Relaxed structures from a DFT study of a Si vacancy near the interface of pseudomorphic Si0.5Ge0.5 on Si(001)

They can include metastable forms and reference structures, such as a clean host or a free molecule. Learned potentials proposed many of the starting structures, and made any amorphous part.

A periodic cell (Ge60Si179), relaxed in r2SCAN:
239
Lattice="12.174 0 0 0 12.174 0 0 0 33.1968" pbc="T T T"
Ge 7.903 0.595 0.7
Si 11.582 1.818 0.682
Si 3.036 3.021 0.736
Si 6.665 4.264 0.681
Ge 10.335 5.473 0.672
Ge 1.825 6.669 0.716
Si 5.457 7.962 0.694
Ge 9.11 9.161 0.708
Ge 0.62 10.311 0.701
Si 4.262 11.569 0.729
Ge 0.017 0.018 2.113
Si 3.648 1.204 2.112
Ge 7.244 2.452 2.116
Ge 10.987 3.631 2.101
Si 2.407 4.818 2.113
Ge 6.066 6.109 2.061
Ge 9.78 7.317 2.135
Si 1.22 8.497 2.119
Si 4.884 9.76 2.101
Si 8.475 10.959 2.132
Si 1.858 0.607 3.51
Si 5.436 1.791 3.52
Ge 9.123 3.042 3.525
Si 0.617 4.263 3.517
Ge 4.218 5.478 3.505
Ge 7.892 6.728 3.529
Si 11.634 7.883 3.518
Ge 3.044 9.144 3.507
Si 6.675 10.361 3.513
Ge 10.315 11.552 3.513
Ge 1.218 2.427 4.921
Ge 4.854 3.621 4.942
Si 0.03 6.074 4.889
Si 3.635 7.309 4.907
Si 7.279 8.562 4.898
Ge 10.99 9.697 4.913
Si 2.448 10.992 4.902
Si 6.068 12.169 4.9
Ge 9.721 1.209 4.99
Ge 8.498 4.875 4.965
Si 7.842 0.614 6.319
Si 3.017 3.061 6.35
Si 6.682 4.222 6.345
Ge 10.402 5.488 6.339
Ge 1.841 6.666 6.332
Ge 5.464 7.911 6.287
Ge 9.118 9.079 6.322
Si 4.247 11.585 6.267
Si 11.585 1.811 6.359
Ge 0.637 10.409 6.35
Ge 3.614 1.206 7.708
Si 7.259 2.415 7.704
Si 11.025 3.634 7.692
Ge 6.078 6.059 7.74
Ge 4.838 9.78 7.704
Ge 8.541 10.98 7.71
Si 12.17 0.042 7.79
Si 2.471 4.845 7.758
Si 9.718 7.273 7.766
Ge 1.196 8.523 7.771
Ge 9.162 3.038 9.016
Si 5.44 1.844 9.083
Si 7.908 6.691 9.119
Ge 6.701 10.358 9.14
Si 10.357 11.557 9.132
Si 1.806 0.621 9.172
Ge 0.635 4.239 9.169
Si 4.268 5.429 9.152
Ge 11.507 7.906 9.211
Ge 3.041 9.15 9.206
Ge 6.113 0.083 10.534
Ge 9.706 1.216 10.518
Si 4.867 3.601 10.514
Ge 8.487 4.838 10.488
Si 1.262 2.417 10.596
Si 0.007 6.063 10.584
Ge 3.664 7.234 10.588
Ge 7.312 8.495 10.572
Si 10.898 9.785 10.565
Si 2.42 11.011 10.558
Si 7.801 1.013 11.946
Ge 6.823 3.768 11.93
Ge 10.301 5.51 11.947
Ge 0.585 10.39 11.943
Ge 11.556 1.843 11.97
Si 3.094 3.018 11.96
Si 1.81 6.616 11.971
Si 5.534 7.741 11.97
Si 9.069 9.329 11.965
Ge 4.272 11.583 11.959
Ge 9.632 7.413 13.346
Ge 1.212 8.485 13.328
Ge 4.938 9.652 13.326
Si 8.497 11.251 13.31
Si 0.039 0.038 13.382
Si 3.894 1.304 13.377
Ge 10.688 3.607 13.435
Si 2.367 4.793 13.358
Ge 6.11 5.809 13.36
Ge 1.958 0.662 14.718
Si 0.497 4.226 14.734
Ge 6.756 10.426 14.748
Si 10.361 11.626 14.733
Ge 5.877 1.963 14.8
Si 8.702 2.94 14.813
Si 4.195 5.387 14.771
Si 7.873 6.628 14.767
Ge 11.514 7.956 14.778
Ge 3.076 9.07 14.77
Ge 7.305 8.498 16.146
Si 10.921 9.81 16.146
Si 6.106 0.028 16.206
Ge 9.684 1.237 16.175
Ge 1.208 2.464 16.169
Si 4.879 3.653 16.194
Si 8.47 4.845 16.175
Ge 12.148 6.06 16.161
Si 3.661 7.227 16.155
Ge 2.459 10.957 16.172
Si 10.305 5.438 17.545
Si 1.837 6.683 17.539
Si 5.446 7.903 17.538
Si 9.146 9.131 17.54
Si 0.572 10.364 17.527
Si 7.895 0.565 17.608
Si 11.545 1.837 17.563
Si 3.063 3.049 17.562
Si 6.662 4.304 17.579
Si 4.285 11.587 17.563
Si 12.154 0.001 18.909
Si 3.644 1.222 18.923
Si 7.286 2.442 18.909
Si 10.94 3.648 18.927
Si 2.436 4.873 18.918
Si 6.072 6.114 18.94
Si 9.735 7.294 18.894
Si 1.203 8.525 18.879
Si 4.862 9.736 18.903
Si 8.516 10.921 18.942
Si 1.809 0.609 20.272
Si 5.469 1.834 20.282
Si 9.111 3.038 20.28
Si 0.604 4.261 20.274
Si 4.248 5.489 20.291
Si 7.912 6.709 20.277
Si 11.563 7.9 20.256
Si 3.024 9.138 20.256
Si 6.681 10.327 20.285
Si 10.342 11.555 20.284
Si 9.725 1.212 21.638
Si 1.205 2.434 21.634
Si 4.859 3.658 21.643
Si 8.512 4.873 21.634
Si 12.168 6.087 21.634
Si 3.633 7.318 21.635
Si 10.955 9.725 21.631
Si 2.421 10.956 21.63
Si 6.076 12.17 21.631
Si 7.297 8.517 21.652
Si 7.901 0.602 22.996
Si 11.553 1.825 22.995
Si 3.031 3.044 22.996
Si 6.688 4.264 22.998
Si 10.34 5.478 22.994
Si 1.815 6.7 22.999
Si 5.464 7.911 22.999
Si 9.128 9.128 23
Si 0.6 10.343 22.995
Si 4.249 11.564 22.991
Si 3.642 1.216 24.353
Si 7.296 2.433 24.354
Si 10.947 3.652 24.356
Si 2.424 4.87 24.356
Si 6.074 6.086 24.361
Si 9.732 7.301 24.36
Si 1.206 8.522 24.362
Si 4.859 9.74 24.355
Si 8.515 10.954 24.359
Si 12.163 12.172 24.354
Si 1.816 0.61 25.713
Si 5.469 1.824 25.713
Si 9.122 3.04 25.717
Si 0.598 4.264 25.718
Si 4.25 5.474 25.718
Si 7.904 6.693 25.718
Si 11.555 7.913 25.723
Si 3.035 9.131 25.716
Si 6.686 10.344 25.715
Si 10.339 11.565 25.72
Si 9.732 1.217 27.082
Si 1.21 2.438 27.076
Si 4.862 3.647 27.077
Si 8.512 4.864 27.079
Si 12.164 6.088 27.083
Si 3.64 7.302 27.075
Si 7.295 8.519 27.077
Si 10.945 9.74 27.083
Si 2.427 10.959 27.073
Si 6.078 12.172 27.073
Si 7.901 0.607 28.437
Si 11.561 1.827 28.439
Si 3.037 3.044 28.438
Si 6.687 4.253 28.441
Si 10.337 5.475 28.441
Si 1.818 6.698 28.441
Si 5.467 7.905 28.433
Si 9.117 9.131 28.441
Si 0.604 10.352 28.435
Si 4.252 11.565 28.434
Si 0.004 0.003 29.8
Si 3.644 1.216 29.797
Si 7.291 2.426 29.806
Si 10.951 3.649 29.803
Si 2.432 4.872 29.8
Si 6.072 6.08 29.797
Si 9.721 7.301 29.799
Si 1.211 8.53 29.797
Si 4.861 9.733 29.786
Si 8.511 10.96 29.802
Si 11.553 7.917 31.146
Si 10.348 11.572 31.15
Si 1.83 0.605 31.171
Si 5.459 1.825 31.169
Si 9.123 3.035 31.16
Si 0.612 4.252 31.157
Si 4.253 5.477 31.171
Si 7.89 6.693 31.159
Si 3.043 9.132 31.157
Si 6.678 10.346 31.153
Si 9.759 1.22 32.522
Si 1.229 2.433 32.534
Si 4.84 3.645 32.541
Si 8.477 4.854 32.507
Si 12.172 6.089 32.487
Si 3.662 7.317 32.522
Si 7.272 8.521 32.515
Si 10.948 9.745 32.498
Si 2.467 10.957 32.528
Si 6.052 12.162 32.517

A periodic cell (Ge60Si179, charge +1, net moment 1 μB), relaxed in r2SCAN:
239
Lattice="12.174 0 0 0 12.174 0 0 0 33.1968" pbc="T T T"
Ge 7.904 0.594 0.698
Si 11.584 1.817 0.681
Si 3.039 3.022 0.736
Si 6.667 4.264 0.679
Ge 10.337 5.472 0.67
Ge 1.826 6.67 0.715
Si 5.457 7.962 0.693
Ge 9.111 9.161 0.706
Ge 0.621 10.311 0.699
Si 4.263 11.569 0.729
Ge 0.018 0.019 2.115
Si 3.648 1.204 2.113
Ge 7.244 2.452 2.116
Ge 10.989 3.632 2.102
Si 2.408 4.82 2.113
Ge 6.066 6.109 2.06
Ge 9.779 7.317 2.135
Si 1.219 8.498 2.12
Si 4.884 9.76 2.101
Si 8.474 10.96 2.133
Si 1.859 0.607 3.512
Si 5.437 1.79 3.52
Ge 9.125 3.04 3.524
Si 0.62 4.263 3.519
Ge 4.221 5.478 3.507
Ge 7.894 6.726 3.53
Si 11.634 7.881 3.519
Ge 3.045 9.143 3.508
Si 6.675 10.36 3.513
Ge 10.315 11.552 3.512
Ge 1.219 2.428 4.926
Ge 4.855 3.621 4.944
Si 0.029 6.073 4.893
Si 3.633 7.308 4.91
Si 7.277 8.561 4.902
Ge 10.987 9.696 4.915
Si 2.448 10.993 4.905
Si 6.068 12.168 4.903
Ge 9.722 1.21 4.994
Ge 8.496 4.874 4.968
Si 7.843 0.614 6.321
Si 6.683 4.22 6.349
Ge 10.401 5.484 6.343
Ge 1.843 6.663 6.337
Ge 5.464 7.909 6.292
Ge 9.116 9.077 6.326
Si 4.248 11.585 6.271
Si 11.585 1.81 6.363
Si 3.021 3.059 6.354
Ge 0.636 10.409 6.35
Ge 3.617 1.206 7.715
Si 7.26 2.415 7.71
Si 11.023 3.633 7.701
Ge 6.076 6.056 7.747
Ge 4.835 9.779 7.71
Ge 8.54 10.982 7.716
Si 12.17 0.041 7.792
Si 2.47 4.843 7.763
Si 9.716 7.27 7.772
Ge 1.194 8.522 7.77
Ge 9.159 3.034 9.027
Si 5.445 1.844 9.091
Si 7.906 6.687 9.127
Ge 6.701 10.356 9.144
Si 10.359 11.555 9.135
Si 1.807 0.62 9.174
Ge 0.635 4.238 9.173
Si 4.269 5.427 9.161
Ge 11.509 7.905 9.211
Ge 3.038 9.148 9.207
Ge 6.107 0.08 10.542
Ge 9.707 1.214 10.527
Si 4.864 3.599 10.525
Ge 8.488 4.835 10.501
Si 1.261 2.416 10.596
Si 0.01 6.064 10.584
Ge 3.659 7.235 10.59
Ge 7.309 8.494 10.575
Si 10.898 9.782 10.565
Si 2.414 11.008 10.558
Ge 10.309 5.51 11.949
Ge 0.584 10.386 11.943
Si 7.806 0.983 11.958
Ge 11.56 1.84 11.973
Si 3.088 3.018 11.963
Ge 6.814 3.784 11.95
Si 1.81 6.617 11.974
Si 5.529 7.75 11.97
Si 9.073 9.319 11.964
Ge 4.264 11.581 11.96
Ge 9.635 7.409 13.347
Ge 1.21 8.485 13.329
Ge 4.933 9.655 13.328
Si 8.501 11.23 13.314
Si 0.037 0.033 13.382
Si 3.879 1.301 13.375
Ge 10.705 3.612 13.433
Si 2.368 4.796 13.359
Ge 6.102 5.826 13.362
Ge 1.95 0.657 14.72
Si 0.506 4.23 14.737
Ge 6.756 10.42 14.748
Si 10.363 11.619 14.733
Ge 5.856 1.958 14.785
Si 8.726 2.951 14.801
Si 4.193 5.394 14.772
Si 7.873 6.633 14.765
Ge 11.517 7.954 14.78
Ge 3.074 9.07 14.771
Ge 7.304 8.497 16.149
Si 10.922 9.807 16.146
Si 6.106 0.029 16.196
Ge 9.683 1.236 16.166
Ge 1.208 2.464 16.167
Si 4.879 3.656 16.186
Si 8.468 4.847 16.169
Ge 12.149 6.061 16.162
Si 3.658 7.23 16.157
Ge 2.457 10.957 16.172
Si 10.305 5.438 17.542
Si 1.837 6.684 17.54
Si 5.447 7.902 17.538
Si 9.148 9.132 17.54
Si 0.573 10.363 17.528
Si 7.894 0.57 17.601
Si 11.545 1.837 17.559
Si 3.065 3.048 17.557
Si 6.663 4.301 17.572
Si 4.286 11.588 17.558
Si 12.153 0.002 18.906
Si 3.645 1.222 18.919
Si 7.286 2.443 18.907
Si 10.938 3.648 18.923
Si 2.437 4.872 18.914
Si 6.072 6.113 18.936
Si 9.734 7.294 18.892
Si 1.203 8.525 18.88
Si 4.863 9.738 18.9
Si 8.515 10.925 18.936
Si 1.81 0.61 20.268
Si 5.47 1.834 20.28
Si 9.111 3.039 20.279
Si 0.604 4.261 20.27
Si 4.25 5.488 20.288
Si 7.912 6.707 20.275
Si 11.563 7.9 20.256
Si 3.026 9.14 20.253
Si 6.682 10.329 20.282
Si 10.341 11.557 20.281
Si 9.725 1.212 21.636
Si 1.204 2.435 21.631
Si 4.859 3.658 21.642
Si 8.512 4.874 21.633
Si 12.168 6.087 21.631
Si 3.634 7.318 21.632
Si 7.297 8.518 21.648
Si 10.953 9.727 21.628
Si 2.42 10.957 21.628
Si 6.076 12.171 21.63
Si 7.901 0.603 22.996
Si 11.553 1.826 22.994
Si 3.031 3.044 22.995
Si 6.688 4.264 22.997
Si 10.341 5.478 22.992
Si 1.816 6.7 22.996
Si 5.465 7.912 22.997
Si 9.128 9.128 22.998
Si 0.599 10.343 22.993
Si 4.249 11.565 22.989
Si 12.162 -0.001 24.353
Si 3.641 1.217 24.352
Si 7.296 2.434 24.353
Si 10.947 3.653 24.355
Si 2.423 4.872 24.354
Si 6.074 6.087 24.359
Si 9.732 7.302 24.358
Si 1.205 8.523 24.359
Si 4.859 9.741 24.353
Si 8.514 10.955 24.358
Si 1.816 0.61 25.712
Si 5.469 1.825 25.712
Si 9.123 3.041 25.716
Si 0.599 4.265 25.716
Si 4.25 5.475 25.717
Si 7.905 6.693 25.717
Si 11.555 7.914 25.721
Si 3.035 9.131 25.714
Si 6.686 10.345 25.714
Si 10.339 11.566 25.718
Si 6.077 -0.001 27.072
Si 9.731 1.218 27.08
Si 1.209 2.439 27.074
Si 4.862 3.648 27.076
Si 8.512 4.866 27.078
Si 12.164 6.089 27.082
Si 3.64 7.303 27.073
Si 7.294 8.52 27.076
Si 10.945 9.741 27.081
Si 2.426 10.96 27.072
Si 7.901 0.607 28.436
Si 11.562 1.827 28.438
Si 3.037 3.044 28.436
Si 6.688 4.254 28.44
Si 10.338 5.476 28.44
Si 1.818 6.699 28.44
Si 5.467 7.905 28.431
Si 9.117 9.132 28.44
Si 0.604 10.353 28.434
Si 4.252 11.565 28.432
Si 0.004 0.005 29.799
Si 3.644 1.218 29.796
Si 7.291 2.428 29.805
Si 10.952 3.65 29.801
Si 2.432 4.872 29.798
Si 6.072 6.08 29.795
Si 9.721 7.302 29.798
Si 1.21 8.531 29.796
Si 4.861 9.734 29.785
Si 8.51 10.961 29.801
Si 11.553 7.917 31.145
Si 10.348 11.573 31.148
Si 1.832 0.605 31.169
Si 5.46 1.825 31.167
Si 9.124 3.035 31.158
Si 0.613 4.252 31.156
Si 4.254 5.477 31.17
Si 7.891 6.694 31.158
Si 3.043 9.132 31.155
Si 6.678 10.347 31.152
Si 9.76 1.221 32.521
Si 1.231 2.434 32.534
Si 4.84 3.646 32.54
Si 8.477 4.855 32.506
Si 12.172 6.09 32.486
Si 3.662 7.317 32.52
Si 7.271 8.522 32.514
Si 10.947 9.746 32.498
Si 2.467 10.957 32.528
Si 6.052 12.163 32.516

A periodic cell (Ge60Si179, charge +1, net moment 1 μB), relaxed in r2SCAN:
239
Lattice="12.174 0 0 0 12.174 0 0 0 33.1968" pbc="T T T"
Ge 7.909 0.597 0.701
Si 11.59 1.821 0.685
Si 3.044 3.024 0.741
Si 6.673 4.265 0.682
Ge 10.343 5.472 0.677
Ge 1.832 6.672 0.723
Si 5.463 7.965 0.696
Ge 9.115 9.164 0.71
Ge 0.625 10.314 0.707
Si 4.266 11.574 0.733
Ge 0.025 0.025 2.12
Si 3.652 1.209 2.121
Ge 7.25 2.454 2.119
Ge 10.995 3.632 2.111
Si 2.413 4.821 2.12
Ge 6.071 6.11 2.061
Ge 9.783 7.319 2.138
Si 1.224 8.5 2.128
Si 4.891 9.764 2.102
Si 8.479 10.963 2.135
Si 1.864 0.613 3.523
Si 5.444 1.792 3.525
Ge 9.127 3.043 3.529
Si 0.628 4.26 3.529
Ge 4.229 5.478 3.51
Ge 7.896 6.729 3.532
Si 11.635 7.88 3.523
Ge 3.055 9.15 3.509
Si 6.679 10.364 3.515
Ge 10.319 11.56 3.511
Ge 1.224 2.429 4.948
Ge 4.862 3.621 4.949
Si 0.025 6.069 4.898
Si 3.641 7.313 4.906
Si 7.279 8.563 4.9
Ge 10.994 9.704 4.908
Si 2.467 10.999 4.911
Si 6.077 12.171 4.909
Ge 9.724 1.212 4.999
Ge 8.495 4.876 4.972
Si 7.848 0.617 6.331
Ge 1.846 6.664 6.324
Ge 5.464 7.914 6.295
Ge 9.121 9.09 6.313
Ge 0.652 10.406 6.338
Si 4.264 11.594 6.288
Si 11.58 1.81 6.377
Si 3.038 3.056 6.369
Si 6.683 4.226 6.359
Ge 10.396 5.477 6.352
Ge 3.648 1.215 7.75
Si 7.263 2.419 7.72
Si 10.994 3.623 7.727
Ge 4.845 9.782 7.722
Ge 8.544 10.979 7.719
Si 0.017 0.026 7.782
Si 2.472 4.852 7.753
Ge 6.071 6.065 7.751
Si 9.722 7.288 7.753
Ge 1.204 8.518 7.761
Si 5.48 1.867 9.144
Ge 9.131 3.015 9.078
Si 7.911 6.725 9.103
Si 10.391 11.514 9.117
Si 1.816 0.617 9.175
Ge 0.636 4.236 9.155
Si 4.251 5.447 9.166
Ge 11.521 7.891 9.197
Ge 3.034 9.151 9.211
Ge 6.705 10.373 9.162
Ge 9.762 1.149 10.506
Si 4.836 3.635 10.544
Ge 8.502 4.904 10.474
Ge 6.114 0.081 10.58
Si 1.264 2.425 10.579
Si 0.026 6.052 10.572
Ge 3.656 7.253 10.611
Ge 7.31 8.505 10.582
Si 10.915 9.744 10.571
Si 2.405 11.009 10.565
Ge 6.706 4.197 11.942
Ge 10.341 5.457 11.941
Si 7.976 0.633 11.987
Ge 11.574 1.835 11.962
Si 3.053 3.05 11.973
Si 1.795 6.629 11.985
Si 5.501 7.862 11.993
Si 9.126 9.18 11.984
Ge 0.577 10.384 11.96
Ge 4.241 11.61 11.969
Si 7.696 2.525 13.344
Ge 1.196 8.491 13.349
Ge 4.903 9.719 13.35
Si 0 0.038 13.393
Si 3.767 1.299 13.363
Ge 10.523 3.516 13.418
Si 2.303 4.804 13.375
Ge 6.04 6.019 13.418
Ge 9.661 7.301 13.369
Si 8.588 11.012 13.365
Ge 1.888 0.666 14.737
Ge 5.716 1.879 14.738
Si 0.389 4.222 14.722
Si 4.151 5.404 14.784
Si 7.951 6.438 14.81
Ge 11.492 8.006 14.802
Ge 3.061 9.078 14.789
Ge 6.78 10.323 14.77
Si 10.319 11.778 14.78
Ge 9.607 1.591 16.162
Ge 1.18 2.497 16.176
Si 4.898 3.647 16.158
Si 8.623 4.55 16.197
Ge 12.13 6.083 16.172
Si 3.647 7.232 16.177
Ge 7.356 8.376 16.171
Si 10.903 9.905 16.17
Ge 2.447 10.97 16.182
Si 6.135 12.167 16.177
Si 3.077 3.056 17.536
Si 6.712 4.239 17.544
Si 5.463 7.868 17.542
Si 0.574 10.378 17.548
Si 4.305 11.583 17.544
Si 7.9 0.636 17.572
Si 11.533 1.867 17.584
Si 10.314 5.436 17.577
Si 1.828 6.685 17.551
Si 9.156 9.144 17.551
Si 12.148 0.016 18.917
Si 3.652 1.223 18.904
Si 7.265 2.43 18.948
Si 2.451 4.868 18.914
Si 6.104 6.075 18.914
Si 9.742 7.307 18.909
Si 1.202 8.529 18.887
Si 4.88 9.73 18.885
Si 8.522 10.963 18.911
Si 10.972 3.666 18.972
Si 3.04 9.139 20.244
Si 1.819 0.619 20.263
Si 5.45 1.829 20.303
Si 9.117 3.044 20.288
Si 0.636 4.268 20.3
Si 4.274 5.475 20.277
Si 7.918 6.706 20.274
Si 11.573 7.903 20.27
Si 6.691 10.348 20.265
Si 10.338 11.567 20.282
Si 9.727 1.218 21.646
Si 1.224 2.433 21.647
Si 8.52 4.878 21.641
Si 0.013 6.094 21.648
Si 3.653 7.317 21.62
Si 7.304 8.529 21.636
Si 10.954 9.734 21.631
Si 2.429 10.959 21.62
Si 6.075 12.168 21.638
Si 4.859 3.659 21.657
Si 7.903 0.605 23
Si 11.562 1.827 22.998
Si 3.039 3.047 23.015
Si 6.695 4.268 23.003
Si 10.352 5.482 22.998
Si 1.837 6.707 23
Si 5.475 7.92 22.991
Si 9.131 9.131 22.997
Si 0.608 10.349 22.989
Si 4.25 11.564 22.996
Si 12.171 0 24.356
Si 3.65 1.217 24.362
Si 7.301 2.437 24.359
Si 10.956 3.655 24.36
Si 2.431 4.878 24.365
Si 6.082 6.095 24.359
Si 9.739 7.306 24.36
Si 1.217 8.53 24.359
Si 4.863 9.741 24.358
Si 8.518 10.956 24.36
Si 1.822 0.613 25.719
Si 5.477 1.827 25.72
Si 9.13 3.044 25.72
Si 0.605 4.27 25.723
Si 4.259 5.482 25.723
Si 7.912 6.698 25.72
Si 11.564 7.919 25.721
Si 3.041 9.135 25.721
Si 6.691 10.347 25.719
Si 10.345 11.567 25.72
Si 6.085 0.001 27.079
Si 9.738 1.22 27.084
Si 1.216 2.443 27.079
Si 4.869 3.653 27.081
Si 8.518 4.869 27.081
Si 12.169 6.095 27.086
Si 3.646 7.307 27.08
Si 7.3 8.523 27.081
Si 10.952 9.744 27.084
Si 2.432 10.963 27.079
Si 7.909 0.61 28.441
Si 11.568 1.831 28.442
Si 3.044 3.048 28.44
Si 6.695 4.257 28.444
Si 10.344 5.48 28.444
Si 1.823 6.703 28.445
Si 5.473 7.909 28.437
Si 9.124 9.134 28.444
Si 0.609 10.356 28.439
Si 4.258 11.569 28.439
Si 0.01 0.008 29.803
Si 3.649 1.222 29.801
Si 7.298 2.43 29.809
Si 10.958 3.654 29.805
Si 2.437 4.876 29.803
Si 6.078 6.083 29.801
Si 9.727 7.305 29.803
Si 1.215 8.534 29.802
Si 4.866 9.738 29.791
Si 8.517 10.964 29.806
Si 1.836 0.609 31.174
Si 5.466 1.829 31.171
Si 9.131 3.038 31.162
Si 0.619 4.256 31.161
Si 4.259 5.48 31.174
Si 7.898 6.696 31.163
Si 11.559 7.92 31.151
Si 3.048 9.135 31.161
Si 6.684 10.35 31.157
Si 10.354 11.575 31.154
Si 9.766 1.224 32.526
Si 1.236 2.438 32.539
Si 4.845 3.649 32.544
Si 8.484 4.856 32.511
Si 0.004 6.093 32.493
Si 3.667 7.32 32.526
Si 7.277 8.524 32.518
Si 10.953 9.749 32.504
Si 2.471 10.961 32.533
Si 6.056 12.167 32.52
